Relaxed structures from a DFT study of the etch step (*N)SiF3 + FNO(g) → *N(NO) + SiF4(g) (FNO breaking the last Si-N back bond; once the site has reacted with 2 HF) on amorphous Si3N4 with 4.3 F and 4.3 NH per nm²

They can include metastable forms, forms that only their symmetry keeps from distorting, and reference structures, such as a clean host or a free molecule. Many lattices were held, and may come from another functional. Learned potentials proposed many of the starting structures, and made any amorphous part.

A slab (8 F, 20 H, 42 N, 1 O and 31 Si atoms), relaxed in r2SCAN+rVV10 with the first 39 atoms held:
102
Lattice="10.7284 0 0 0.5929 10.8538 0 0 0 25" pbc="T T F"
H 2.188 4.547 6
H 5.754 2.33 6.18
H 10.494 4.261 6.169
H 3.997 7.335 6.398
H 6.981 8.052 6.418
H 3.483 2.948 6.589
H 6.258 10.457 6.727
H 5.228 4.859 6.786
Si 1.007 4.577 6.898
H 1.956 8.568 7.009
H 10.335 1.802 7.179
N 3.734 6.919 7.282
Si 5.192 1.868 7.478
N 3.711 2.662 7.536
N 8.811 6.255 7.483
H 2.967 10.382 7.474
N 5.474 0.144 7.553
H 8.732 0.884 7.606
H 11.187 8.916 7.608
N 0.959 6.191 7.706
Si 7.428 7.49 7.714
N 8.138 0.096 7.828
Si 4.791 5.75 7.882
Si 2.231 7.385 7.867
N 10.335 8.554 8.019
N 1.193 3.546 8.275
Si 10.277 6.88 8.401
N 3.258 10.443 8.433
Si 10.619 2.415 8.501
N 6.178 6.616 8.522
Si 6.697 0.455 8.707
N 6.376 2.136 8.839
Si 2.889 3.427 8.774
Si 9.291 9.658 8.783
Si 8.696 4.95 8.914
N 7.897 8.588 8.904
N 9.094 3.269 8.985
N 3.942 4.813 9.137
N 2.371 7.853 9.543
N 0.531 1.146 9.595
Si 3.492 9.26 9.638
Si 2.249 0.787 9.655
Si 7.466 3.048 9.806
N 9.792 5.972 9.786
N 7.273 4.746 9.862
N 3.047 2.276 10.025
N 4.994 8.628 9.995
Si 6.658 8.916 10.049
Si 6.444 6.197 10.2
N 9.672 10.434 10.319
N 7.121 10.537 10.345
Si 3.944 5.078 10.826
Si 10.498 0.287 10.928
N 3.418 10.549 10.864
N 7.119 7.553 11.045
Si 1.971 7.061 11.092
N 5.039 6.271 11.231
N 2.305 5.34 11.274
N 7.689 2.528 11.426
Si 10.03 5.798 11.447
Si 8.443 10.337 11.532
Si 3.674 2.452 11.628
N 4.715 3.773 11.576
Si 4.712 7.912 11.592
N 11.11 7.111 11.715
N 10.483 4.142 11.787
N 0.99 9.798 11.785
N 3.059 7.962 12.12
N 4.748 1.254 12.222
N 10.152 1.402 12.18
Si 9.306 2.864 12.2
Si 4.491 10.629 12.248
Si 1.405 4.248 12.32
N 8.971 8.879 12.436
Si 6.443 1.765 12.494
H 5.068 4.068 12.482
N 8.738 6.041 12.547
Si 7.938 7.521 12.51
Si 10.664 8.6 12.492
N 5.445 9.203 12.486
N 2.291 2.803 12.603
N 7.361 0.405 12.887
Si 2.205 9.284 12.904
H 10.463 1.093 13.095
H 8.717 5.447 13.367
H 5.645 9.101 13.476
N 3.295 10.454 13.542
H 2.472 2.732 13.602
F 6.269 2.774 13.719
F 8.929 3.191 13.719
F 1.341 4.931 13.776
H 7.868 10.751 13.757
F 7.05 7.53 13.851
N 0.935 8.689 13.931
H 1.056 7.892 14.544
Si 2.456 0.348 15.009
F 0.988 0.915 15.154
F 3.413 1.592 15.187
F 6.114 10.221 15.179
N 5.781 8.946 16.12
F 3.277 10.265 16.261
O 6.306 9.057 17.101

A slab (8 F, 20 H, 42 N, 1 O and 31 Si atoms), relaxed in r2SCAN+rVV10 with the first 39 atoms held:
102
Lattice="10.7284 0 0 0.5929 10.8538 0 0 0 25" pbc="T T F"
H 2.188 4.547 6
H 5.754 2.33 6.18
H 10.494 4.261 6.169
H 3.997 7.335 6.398
H 6.981 8.052 6.418
H 3.483 2.948 6.589
H 6.258 10.457 6.727
H 5.228 4.859 6.786
Si 1.007 4.577 6.898
H 1.956 8.568 7.009
H 10.335 1.802 7.179
N 3.734 6.919 7.282
Si 5.192 1.868 7.478
N 3.711 2.662 7.536
N 8.811 6.255 7.483
H 2.967 10.382 7.474
N 5.474 0.144 7.553
H 8.732 0.884 7.606
H 11.187 8.916 7.608
N 0.959 6.191 7.706
Si 7.428 7.49 7.714
N 8.138 0.096 7.828
Si 4.791 5.75 7.882
Si 2.231 7.385 7.867
N 10.335 8.554 8.019
N 1.193 3.546 8.275
Si 10.277 6.88 8.401
N 3.258 10.443 8.433
Si 10.619 2.415 8.501
N 6.178 6.616 8.522
Si 6.697 0.455 8.707
N 6.376 2.136 8.839
Si 2.889 3.427 8.774
Si 9.291 9.658 8.783
Si 8.696 4.95 8.914
N 7.897 8.588 8.904
N 9.094 3.269 8.985
N 3.942 4.813 9.137
N 2.371 7.853 9.543
N 0.532 1.153 9.597
Si 2.25 0.791 9.653
Si 3.476 9.265 9.653
Si 7.466 3.047 9.813
N 9.788 5.975 9.783
N 7.272 4.752 9.868
N 3.055 2.276 10.016
N 4.988 8.638 10.018
Si 6.644 8.924 10.019
Si 6.426 6.198 10.206
N 9.663 10.46 10.294
N 7.112 10.531 10.354
Si 3.945 5.063 10.83
Si 10.494 0.28 10.922
N 3.411 10.553 10.856
Si 2.003 7.067 11.109
N 7.035 7.597 11.089
N 5.028 6.263 11.237
N 2.321 5.339 11.289
N 7.69 2.51 11.428
Si 10.06 5.767 11.432
Si 8.457 10.316 11.508
Si 3.666 2.449 11.627
N 4.726 3.758 11.577
Si 4.747 7.912 11.622
N 0.405 7.076 11.711
N 0.982 9.756 11.71
N 10.498 4.114 11.775
N 3.082 8.002 12.132
N 4.733 1.238 12.206
N 10.102 1.349 12.213
Si 9.31 2.845 12.202
Si 1.416 4.243 12.334
Si 4.393 10.663 12.308
N 8.996 8.847 12.364
Si 6.419 1.729 12.476
H 5.052 4.054 12.494
N 8.742 6.008 12.5
Si 7.978 7.494 12.481
Si 10.68 8.571 12.453
N 2.285 2.798 12.588
N 5.327 9.206 12.677
N 7.234 0.281 12.869
Si 2.163 9.344 12.908
H 6.292 9.44 12.895
H 10.67 1.183 13.048
H 8.702 5.417 13.322
N 3.153 10.58 13.487
H 2.374 2.61 13.587
H 7.733 0.191 13.746
F 6.306 2.702 13.73
F 8.921 3.206 13.709
F 1.321 4.936 13.776
F 7.115 7.528 13.828
N 0.898 8.707 13.896
H 1.002 7.98 14.59
N 4.741 8.763 14.889
F 0.966 0.927 14.964
Si 2.532 0.41 15.082
F 4.847 10.784 15.233
F 3.074 1.919 15.26
O 5.516 8.325 15.544
F 2.828 10.303 16.329

A slab (8 F, 20 H, 42 N, 1 O and 31 Si atoms), relaxed in r2SCAN+rVV10 with the first 39 atoms held:
102
Lattice="10.7284 0 0 0.5929 10.8538 0 0 0 25" pbc="T T F"
H 2.188 4.547 6
H 5.754 2.33 6.18
H 10.494 4.261 6.169
H 3.997 7.335 6.398
H 6.981 8.052 6.418
H 3.483 2.948 6.589
H 6.258 10.457 6.727
H 5.228 4.859 6.786
Si 1.007 4.577 6.898
H 1.956 8.568 7.009
H 10.335 1.802 7.179
N 3.734 6.919 7.282
Si 5.192 1.868 7.478
N 3.711 2.662 7.536
N 8.811 6.255 7.483
H 2.967 10.382 7.474
N 5.474 0.144 7.553
H 8.732 0.884 7.606
H 11.187 8.916 7.608
N 0.959 6.191 7.706
Si 7.428 7.49 7.714
N 8.138 0.096 7.828
Si 4.791 5.75 7.882
Si 2.231 7.385 7.867
N 10.335 8.554 8.019
N 1.193 3.546 8.275
Si 10.277 6.88 8.401
N 3.258 10.443 8.433
Si 10.619 2.415 8.501
N 6.178 6.616 8.522
Si 6.697 0.455 8.707
N 6.376 2.136 8.839
Si 2.889 3.427 8.774
Si 9.291 9.658 8.783
Si 8.696 4.95 8.914
N 7.897 8.588 8.904
N 9.094 3.269 8.985
N 3.942 4.813 9.137
N 2.371 7.853 9.543
Si 2.244 0.795 9.648
N 0.529 1.149 9.599
Si 3.468 9.269 9.658
Si 7.463 3.05 9.809
N 9.784 5.978 9.785
N 7.274 4.753 9.868
N 3.052 2.277 10.014
N 4.984 8.646 9.998
Si 6.643 8.929 10.016
Si 6.432 6.2 10.203
N 9.688 10.423 10.304
N 7.127 10.533 10.352
Si 3.943 5.063 10.828
Si 10.505 0.27 10.937
N 3.384 10.567 10.871
Si 2 7.062 11.105
N 7.031 7.604 11.092
N 5.031 6.261 11.226
N 2.315 5.332 11.283
N 7.674 2.516 11.423
Si 10.051 5.782 11.438
Si 8.469 10.31 11.512
Si 3.669 2.45 11.618
N 4.722 3.761 11.579
Si 4.75 7.908 11.596
N 0.402 7.091 11.704
N 10.488 4.126 11.778
N 1 9.786 11.807
N 3.091 7.981 12.125
N 4.725 1.235 12.195
N 10.076 1.363 12.185
Si 9.292 2.856 12.191
Si 1.408 4.238 12.328
Si 4.365 10.674 12.316
N 8.996 8.849 12.389
Si 6.412 1.727 12.467
H 5.051 4.056 12.496
N 8.736 6.023 12.515
Si 7.961 7.506 12.503
Si 10.683 8.57 12.489
N 2.281 2.782 12.58
N 5.338 9.233 12.598
H 6.304 9.464 12.812
N 7.227 0.28 12.865
H 10.636 1.201 13.023
Si 2.191 9.272 12.979
H 8.695 5.421 13.329
H 2.405 2.615 13.576
N 3.264 10.433 13.64
H 7.725 0.196 13.744
F 6.295 2.693 13.726
F 8.908 3.208 13.701
F 1.331 4.918 13.776
F 7.068 7.562 13.828
N 0.903 8.638 13.935
F 0.828 1.012 14.571
H 0.996 7.898 14.618
N 4.685 8.974 14.581
F 3.548 1.356 15.045
Si 2.187 0.515 15.299
O 5.397 9.454 15.305
F 2.769 9.93 16.013
F 1.853 1.318 16.661

A slab (8 F, 20 H, 42 N, 1 O and 31 Si atoms), relaxed in r2SCAN+rVV10 with the first 39 atoms held:
102
Lattice="10.7284 0 0 0.5929 10.8538 0 0 0 25" pbc="T T F"
H 2.188 4.547 6
H 5.754 2.33 6.18
H 10.494 4.261 6.169
H 3.997 7.335 6.398
H 6.981 8.052 6.418
H 3.483 2.948 6.589
H 6.258 10.457 6.727
H 5.228 4.859 6.786
Si 1.007 4.577 6.898
H 1.956 8.568 7.009
H 10.335 1.802 7.179
N 3.734 6.919 7.282
Si 5.192 1.868 7.478
N 3.711 2.662 7.536
N 8.811 6.255 7.483
H 2.967 10.382 7.474
N 5.474 0.144 7.553
H 8.732 0.884 7.606
H 11.187 8.916 7.608
N 0.959 6.191 7.706
Si 7.428 7.49 7.714
N 8.138 0.096 7.828
Si 4.791 5.75 7.882
Si 2.231 7.385 7.867
N 10.335 8.554 8.019
N 1.193 3.546 8.275
Si 10.277 6.88 8.401
N 3.258 10.443 8.433
Si 10.619 2.415 8.501
N 6.178 6.616 8.522
Si 6.697 0.455 8.707
N 6.376 2.136 8.839
Si 2.889 3.427 8.774
Si 9.291 9.658 8.783
Si 8.696 4.95 8.914
N 7.897 8.588 8.904
N 9.094 3.269 8.985
N 3.942 4.813 9.137
N 2.371 7.853 9.543
N 0.54 1.155 9.599
Si 3.486 9.261 9.643
Si 2.261 0.794 9.651
Si 7.466 3.049 9.804
N 9.791 5.971 9.786
N 7.269 4.746 9.858
N 3.085 2.262 10.001
N 4.99 8.641 10.014
Si 6.658 8.907 10.047
Si 6.439 6.196 10.201
N 9.672 10.443 10.315
N 7.118 10.529 10.344
Si 3.933 5.084 10.827
Si 10.498 0.299 10.923
N 3.413 10.554 10.875
N 7.117 7.548 11.042
Si 1.968 7.06 11.096
N 5.03 6.277 11.227
N 2.3 5.34 11.284
N 7.69 2.546 11.428
Si 10.025 5.798 11.448
Si 8.438 10.333 11.524
Si 3.668 2.451 11.627
N 4.675 3.791 11.61
Si 4.703 7.912 11.606
N 11.104 7.115 11.705
N 10.479 4.148 11.795
N 0.971 9.809 11.793
N 3.047 7.97 12.129
N 4.782 1.264 12.165
N 10.191 1.428 12.176
Si 9.311 2.877 12.196
Si 4.549 10.639 12.212
Si 1.405 4.257 12.347
N 8.96 8.878 12.42
Si 6.456 1.781 12.494
H 4.992 4.081 12.531
N 8.736 6.044 12.549
Si 7.927 7.518 12.514
Si 10.647 8.594 12.478
N 5.454 9.194 12.511
N 2.286 2.813 12.589
N 7.378 0.414 12.878
Si 2.173 9.291 12.911
H 10.199 0.986 13.09
H 1.854 2.118 13.188
H 8.734 5.468 13.382
H 5.645 9.078 13.503
N 3.313 10.467 13.508
F 6.271 2.769 13.728
F 8.931 3.156 13.725
F 1.295 4.984 13.773
F 7.041 7.532 13.845
H 7.956 10.783 13.765
N 0.904 8.685 13.931
H 1.037 7.882 14.536
N 3.639 10.458 14.838
O 4.168 0.022 15.059
F 0.077 0.621 15.07
F 9.351 9.98 15.469
Si 10.647 10.578 16.119
F 0.822 9.467 16.729
F 9.603 0.668 17.281

A slab (8 F, 20 H, 42 N, 1 O and 31 Si atoms), relaxed in r2SCAN+rVV10 with the first 39 atoms held:
102
Lattice="10.7284 0 0 0.5929 10.8538 0 0 0 25" pbc="T T F"
H 2.188 4.547 6
H 5.754 2.33 6.18
H 10.494 4.261 6.169
H 3.997 7.335 6.398
H 6.981 8.052 6.418
H 3.483 2.948 6.589
H 6.258 10.457 6.727
H 5.228 4.859 6.786
Si 1.007 4.577 6.898
H 1.956 8.568 7.009
H 10.335 1.802 7.179
N 3.734 6.919 7.282
Si 5.192 1.868 7.478
N 3.711 2.662 7.536
N 8.811 6.255 7.483
H 2.967 10.382 7.474
N 5.474 0.144 7.553
H 8.732 0.884 7.606
H 11.187 8.916 7.608
N 0.959 6.191 7.706
Si 7.428 7.49 7.714
N 8.138 0.096 7.828
Si 4.791 5.75 7.882
Si 2.231 7.385 7.867
N 10.335 8.554 8.019
N 1.193 3.546 8.275
Si 10.277 6.88 8.401
N 3.258 10.443 8.433
Si 10.619 2.415 8.501
N 6.178 6.616 8.522
Si 6.697 0.455 8.707
N 6.376 2.136 8.839
Si 2.889 3.427 8.774
Si 9.291 9.658 8.783
Si 8.696 4.95 8.914
N 7.897 8.588 8.904
N 9.094 3.269 8.985
N 3.942 4.813 9.137
N 2.371 7.853 9.543
Si 2.25 0.789 9.65
N 0.533 1.141 9.59
Si 3.491 9.259 9.638
Si 7.465 3.05 9.802
N 9.792 5.973 9.787
N 7.271 4.746 9.861
N 3.053 2.274 10.019
N 4.994 8.632 10.004
Si 6.66 8.915 10.052
Si 6.444 6.2 10.202
N 9.671 10.429 10.32
N 7.121 10.538 10.35
Si 3.941 5.08 10.825
Si 10.497 0.277 10.924
N 3.418 10.55 10.856
N 7.119 7.555 11.049
Si 1.967 7.07 11.097
N 5.037 6.272 11.233
N 2.306 5.345 11.284
N 7.684 2.528 11.421
Si 10.026 5.804 11.449
Si 8.443 10.324 11.538
Si 3.659 2.45 11.631
N 4.699 3.773 11.584
Si 4.711 7.915 11.6
N 11.108 7.115 11.718
N 10.476 4.146 11.79
N 1.006 9.8 11.789
N 3.054 7.97 12.128
N 4.741 1.256 12.222
N 10.121 1.392 12.176
Si 9.294 2.866 12.193
Si 4.487 10.625 12.231
Si 1.397 4.25 12.321
N 8.978 8.877 12.438
Si 6.436 1.76 12.485
H 5.057 4.062 12.489
N 8.732 6.04 12.546
Si 7.938 7.524 12.518
Si 10.672 8.605 12.5
N 5.442 9.203 12.503
N 2.262 2.792 12.584
N 7.323 0.381 12.878
H 10.703 1.234 12.992
Si 2.205 9.306 12.95
H 8.731 5.46 13.375
H 5.594 9.066 13.5
N 3.296 10.497 13.535
H 2.338 2.574 13.575
F 6.27 2.761 13.719
F 8.919 3.194 13.713
H 7.469 0.002 13.801
F 1.328 4.933 13.777
F 7.051 7.534 13.851
N 0.921 8.713 13.939
N 4.263 6.675 14.332
H 1.028 7.997 14.645
O 3.816 5.738 14.762
Si 3.041 0.069 15.12
F 3.724 7.962 15.147
F 2.923 1.644 15.291
F 5.135 10.596 15.486
F 2.669 10.302 16.183

A slab (8 F, 20 H, 42 N, 1 O and 31 Si atoms), relaxed in r2SCAN+rVV10 with the first 39 atoms held:
102
Lattice="10.7284 0 0 0.5929 10.8538 0 0 0 25" pbc="T T F"
H 2.188 4.547 6
H 5.754 2.33 6.18
H 10.494 4.261 6.169
H 3.997 7.335 6.398
H 6.981 8.052 6.418
H 3.483 2.948 6.589
H 6.258 10.457 6.727
H 5.228 4.859 6.786
Si 1.007 4.577 6.898
H 1.956 8.568 7.009
H 10.335 1.802 7.179
N 3.734 6.919 7.282
Si 5.192 1.868 7.478
N 3.711 2.662 7.536
N 8.811 6.255 7.483
H 2.967 10.382 7.474
N 5.474 0.144 7.553
H 8.732 0.884 7.606
H 11.187 8.916 7.608
N 0.959 6.191 7.706
Si 7.428 7.49 7.714
N 8.138 0.096 7.828
Si 4.791 5.75 7.882
Si 2.231 7.385 7.867
N 10.335 8.554 8.019
N 1.193 3.546 8.275
Si 10.277 6.88 8.401
N 3.258 10.443 8.433
Si 10.619 2.415 8.501
N 6.178 6.616 8.522
Si 6.697 0.455 8.707
N 6.376 2.136 8.839
Si 2.889 3.427 8.774
Si 9.291 9.658 8.783
Si 8.696 4.95 8.914
N 7.897 8.588 8.904
N 9.094 3.269 8.985
N 3.942 4.813 9.137
N 2.371 7.853 9.543
N 0.53 1.142 9.593
Si 3.49 9.262 9.641
Si 2.247 0.787 9.655
Si 7.465 3.05 9.803
N 9.791 5.973 9.787
N 7.272 4.747 9.862
N 3.045 2.277 10.025
N 4.995 8.636 10.007
Si 6.66 8.916 10.049
Si 6.444 6.201 10.202
N 9.673 10.426 10.32
N 7.122 10.537 10.351
Si 3.944 5.079 10.824
Si 10.499 0.276 10.93
N 3.417 10.55 10.863
Si 1.967 7.063 11.091
N 7.114 7.559 11.052
N 5.038 6.272 11.229
N 2.307 5.341 11.277
N 7.685 2.527 11.421
Si 10.025 5.798 11.448
Si 8.446 10.323 11.536
Si 3.672 2.452 11.626
N 4.713 3.772 11.575
Si 4.713 7.914 11.599
N 11.108 7.107 11.721
N 10.478 4.14 11.784
N 0.998 9.788 11.787
N 3.055 7.958 12.121
N 4.745 1.252 12.216
N 10.133 1.39 12.179
Si 9.3 2.858 12.196
Si 1.398 4.248 12.312
Si 4.479 10.63 12.255
N 8.977 8.874 12.441
Si 6.44 1.758 12.485
H 5.081 4.062 12.477
N 8.729 6.036 12.543
Si 7.934 7.521 12.52
Si 10.669 8.596 12.502
N 5.423 9.198 12.527
N 2.287 2.805 12.6
N 7.334 0.383 12.879
Si 2.208 9.282 12.927
H 10.587 1.168 13.06
H 8.722 5.452 13.37
H 5.506 9.032 13.528
N 3.28 10.48 13.541
H 2.459 2.735 13.6
F 6.273 2.759 13.718
F 8.922 3.189 13.713
F 1.329 4.93 13.77
H 8.051 10.836 13.796
F 7.049 7.525 13.854
N 0.931 8.701 13.94
N 4.279 6.543 14.355
H 1.046 7.958 14.618
O 3.791 5.656 14.849
Si 2.385 0.416 14.981
F 0.97 1.128 14.98
F 3.88 7.878 15.114
F 3.443 1.575 15.179
F 3.015 10.372 16.265

A slab (8 F, 20 H, 42 N, 1 O and 31 Si atoms), relaxed in r2SCAN+rVV10 with the first 39 atoms held:
102
Lattice="10.7284 0 0 0.5929 10.8538 0 0 0 25" pbc="T T F"
H 2.188 4.547 6
H 5.754 2.33 6.18
H 10.494 4.261 6.169
H 3.997 7.335 6.398
H 6.981 8.052 6.418
H 3.483 2.948 6.589
H 6.258 10.457 6.727
H 5.228 4.859 6.786
Si 1.007 4.577 6.898
H 1.956 8.568 7.009
H 10.335 1.802 7.179
N 3.734 6.919 7.282
Si 5.192 1.868 7.478
N 3.711 2.662 7.536
N 8.811 6.255 7.483
H 2.967 10.382 7.474
N 5.474 0.144 7.553
H 8.732 0.884 7.606
H 11.187 8.916 7.608
N 0.959 6.191 7.706
Si 7.428 7.49 7.714
N 8.138 0.096 7.828
Si 4.791 5.75 7.882
Si 2.231 7.385 7.867
N 10.335 8.554 8.019
N 1.193 3.546 8.275
Si 10.277 6.88 8.401
N 3.258 10.443 8.433
Si 10.619 2.415 8.501
N 6.178 6.616 8.522
Si 6.697 0.455 8.707
N 6.376 2.136 8.839
Si 2.889 3.427 8.774
Si 9.291 9.658 8.783
Si 8.696 4.95 8.914
N 7.897 8.588 8.904
N 9.094 3.269 8.985
N 3.942 4.813 9.137
N 2.371 7.853 9.543
N 0.531 1.142 9.593
Si 3.491 9.261 9.64
Si 2.248 0.786 9.655
Si 7.465 3.05 9.803
N 9.792 5.973 9.787
N 7.272 4.747 9.862
N 3.047 2.275 10.023
N 4.995 8.633 10
Si 6.66 8.916 10.049
Si 6.445 6.2 10.202
N 9.67 10.428 10.318
N 7.121 10.537 10.351
Si 3.946 5.077 10.825
Si 10.496 0.277 10.926
N 3.419 10.549 10.863
N 7.114 7.558 11.049
Si 1.969 7.06 11.091
N 5.038 6.272 11.236
N 2.308 5.338 11.279
N 7.685 2.528 11.421
Si 10.027 5.796 11.447
Si 8.444 10.32 11.536
Si 3.676 2.449 11.623
N 4.716 3.77 11.573
Si 4.717 7.918 11.594
N 11.112 7.104 11.72
N 10.479 4.136 11.781
N 0.999 9.788 11.777
N 3.059 7.953 12.124
N 4.747 1.252 12.216
N 10.129 1.387 12.179
Si 9.298 2.857 12.194
Si 1.398 4.24 12.311
Si 4.483 10.628 12.256
N 8.979 8.87 12.434
Si 6.441 1.756 12.486
H 5.086 4.059 12.474
N 8.732 6.035 12.54
Si 7.934 7.519 12.519
Si 10.67 8.596 12.495
N 5.428 9.2 12.519
N 2.289 2.796 12.595
N 7.328 0.377 12.878
Si 2.208 9.284 12.914
H 10.603 1.177 13.052
H 8.713 5.446 13.364
H 5.512 9.019 13.519
N 3.279 10.477 13.538
H 2.46 2.724 13.595
F 6.276 2.756 13.72
F 8.923 3.189 13.712
H 7.505 0.014 13.802
F 1.33 4.909 13.775
F 7.045 7.52 13.845
N 0.932 8.705 13.933
O 4.229 5.715 14.443
N 3.499 6.547 14.648
H 1.043 7.949 14.597
Si 2.361 0.394 14.984
F 0.943 1.102 14.97
F 4.283 7.886 15.016
F 3.41 1.555 15.216
F 2.973 10.328 16.253

A slab (8 F, 20 H, 42 N, 1 O and 31 Si atoms), relaxed in r2SCAN+rVV10 with the first 39 atoms held:
102
Lattice="10.7284 0 0 0.5929 10.8538 0 0 0 25" pbc="T T F"
H 2.188 4.547 6
H 5.754 2.33 6.18
H 10.494 4.261 6.169
H 3.997 7.335 6.398
H 6.981 8.052 6.418
H 3.483 2.948 6.589
H 6.258 10.457 6.727
H 5.228 4.859 6.786
Si 1.007 4.577 6.898
H 1.956 8.568 7.009
H 10.335 1.802 7.179
N 3.734 6.919 7.282
Si 5.192 1.868 7.478
N 3.711 2.662 7.536
N 8.811 6.255 7.483
H 2.967 10.382 7.474
N 5.474 0.144 7.553
H 8.732 0.884 7.606
H 11.187 8.916 7.608
N 0.959 6.191 7.706
Si 7.428 7.49 7.714
N 8.138 0.096 7.828
Si 4.791 5.75 7.882
Si 2.231 7.385 7.867
N 10.335 8.554 8.019
N 1.193 3.546 8.275
Si 10.277 6.88 8.401
N 3.258 10.443 8.433
Si 10.619 2.415 8.501
N 6.178 6.616 8.522
Si 6.697 0.455 8.707
N 6.376 2.136 8.839
Si 2.889 3.427 8.774
Si 9.291 9.658 8.783
Si 8.696 4.95 8.914
N 7.897 8.588 8.904
N 9.094 3.269 8.985
N 3.942 4.813 9.137
N 2.371 7.853 9.543
N 0.533 1.147 9.597
Si 3.489 9.26 9.639
Si 2.252 0.791 9.652
Si 7.465 3.049 9.803
N 9.791 5.974 9.787
N 7.272 4.746 9.862
N 3.061 2.272 10.017
N 4.994 8.635 10.007
Si 6.66 8.914 10.05
Si 6.443 6.199 10.202
N 9.676 10.43 10.319
N 7.122 10.536 10.348
Si 3.941 5.079 10.825
Si 10.506 0.279 10.93
N 3.415 10.55 10.859
N 7.116 7.555 11.047
Si 1.967 7.068 11.098
N 5.035 6.273 11.231
N 2.306 5.343 11.285
N 7.686 2.529 11.423
Si 10.024 5.801 11.448
Si 8.446 10.332 11.532
Si 3.664 2.45 11.632
N 4.705 3.772 11.578
Si 4.71 7.915 11.601
N 11.106 7.112 11.719
N 10.474 4.143 11.784
N 1 9.796 11.793
N 3.052 7.969 12.131
N 4.744 1.253 12.227
N 10.151 1.399 12.177
Si 9.303 2.863 12.195
Si 4.484 10.625 12.235
Si 1.396 4.245 12.321
N 8.972 8.879 12.436
Si 6.442 1.764 12.488
H 5.062 4.061 12.485
N 8.73 6.04 12.545
Si 7.933 7.523 12.516
Si 10.666 8.6 12.501
N 5.439 9.201 12.512
N 2.272 2.799 12.579
N 7.357 0.403 12.884
Si 2.201 9.304 12.951
H 10.427 1.068 13.095
H 8.728 5.461 13.375
H 5.555 9.053 13.513
N 3.292 10.495 13.536
H 2.283 2.516 13.554
F 6.266 2.771 13.717
F 8.929 3.176 13.718
F 1.313 4.932 13.775
H 7.93 10.771 13.769
F 7.048 7.528 13.851
N 0.915 8.714 13.942
N 4.252 6.65 14.349
H 1.02 8 14.65
O 3.768 5.747 14.808
Si 3.014 0.078 15.123
F 3.782 7.983 15.138
F 2.85 1.648 15.292
F 5.114 10.643 15.498
F 2.652 10.287 16.182

A slab (4 F, 20 H, 42 N, 1 O and 30 Si atoms), relaxed in r2SCAN+rVV10 with the first 39 atoms held:
97
Lattice="10.7284 0 0 0.5929 10.8538 0 0 0 25" pbc="T T F"
H 2.188 4.547 6
H 5.754 2.33 6.18
H 10.494 4.261 6.169
H 3.997 7.335 6.398
H 6.981 8.052 6.418
H 3.483 2.948 6.589
H 6.258 10.457 6.727
H 5.228 4.859 6.786
Si 1.007 4.577 6.898
H 1.956 8.568 7.009
H 10.335 1.802 7.179
N 3.734 6.919 7.282
Si 5.192 1.868 7.478
N 3.711 2.662 7.536
N 8.811 6.255 7.483
H 2.967 10.382 7.474
N 5.474 0.144 7.553
H 8.732 0.884 7.606
H 11.187 8.916 7.608
N 0.959 6.191 7.706
Si 7.428 7.49 7.714
N 8.138 0.096 7.828
Si 4.791 5.75 7.882
Si 2.231 7.385 7.867
N 10.335 8.554 8.019
N 1.193 3.546 8.275
Si 10.277 6.88 8.401
N 3.258 10.443 8.433
Si 10.619 2.415 8.501
N 6.178 6.616 8.522
Si 6.697 0.455 8.707
N 6.376 2.136 8.839
Si 2.889 3.427 8.774
Si 9.291 9.658 8.783
Si 8.696 4.95 8.914
N 7.897 8.588 8.904
N 9.094 3.269 8.985
N 3.942 4.813 9.137
N 2.371 7.853 9.543
N 0.531 1.142 9.595
Si 3.489 9.26 9.64
Si 2.25 0.79 9.654
Si 7.469 3.051 9.801
N 9.794 5.968 9.786
N 7.269 4.746 9.857
N 3.05 2.277 10.018
N 4.992 8.636 10.011
Si 6.659 8.91 10.049
Si 6.441 6.198 10.201
N 9.668 10.426 10.318
N 7.12 10.532 10.35
Si 3.944 5.081 10.827
Si 10.493 0.274 10.924
N 3.421 10.552 10.865
N 7.116 7.553 11.047
Si 1.972 7.055 11.094
N 5.035 6.276 11.229
N 2.307 5.332 11.278
N 7.702 2.539 11.42
Si 10.035 5.787 11.446
Si 8.439 10.313 11.534
Si 3.679 2.456 11.618
N 4.712 3.782 11.583
Si 4.706 7.912 11.604
N 11.111 7.102 11.709
N 10.493 4.133 11.789
N 0.991 9.787 11.778
N 3.055 7.959 12.13
N 4.784 1.265 12.155
N 10.122 1.378 12.186
Si 9.31 2.862 12.195
Si 4.533 10.65 12.213
Si 1.416 4.234 12.33
N 8.974 8.864 12.429
Si 6.457 1.768 12.475
H 5.048 4.074 12.498
N 8.738 6.028 12.54
Si 7.937 7.508 12.513
Si 10.661 8.586 12.486
N 5.431 9.203 12.513
N 2.289 2.774 12.592
N 7.307 0.363 12.871
Si 2.182 9.269 12.922
H 10.626 1.168 13.041
H 8.721 5.442 13.365
H 5.634 9.075 13.5
N 3.294 10.478 13.504
H 2.421 2.592 13.587
F 6.292 2.751 13.718
F 8.936 3.184 13.716
H 7.612 0.101 13.796
F 1.346 4.914 13.782
F 7.038 7.518 13.837
N 0.91 8.687 13.928
H 1.01 7.935 14.598
N 2.504 0.212 14.711
O 3.288 1.11 14.969
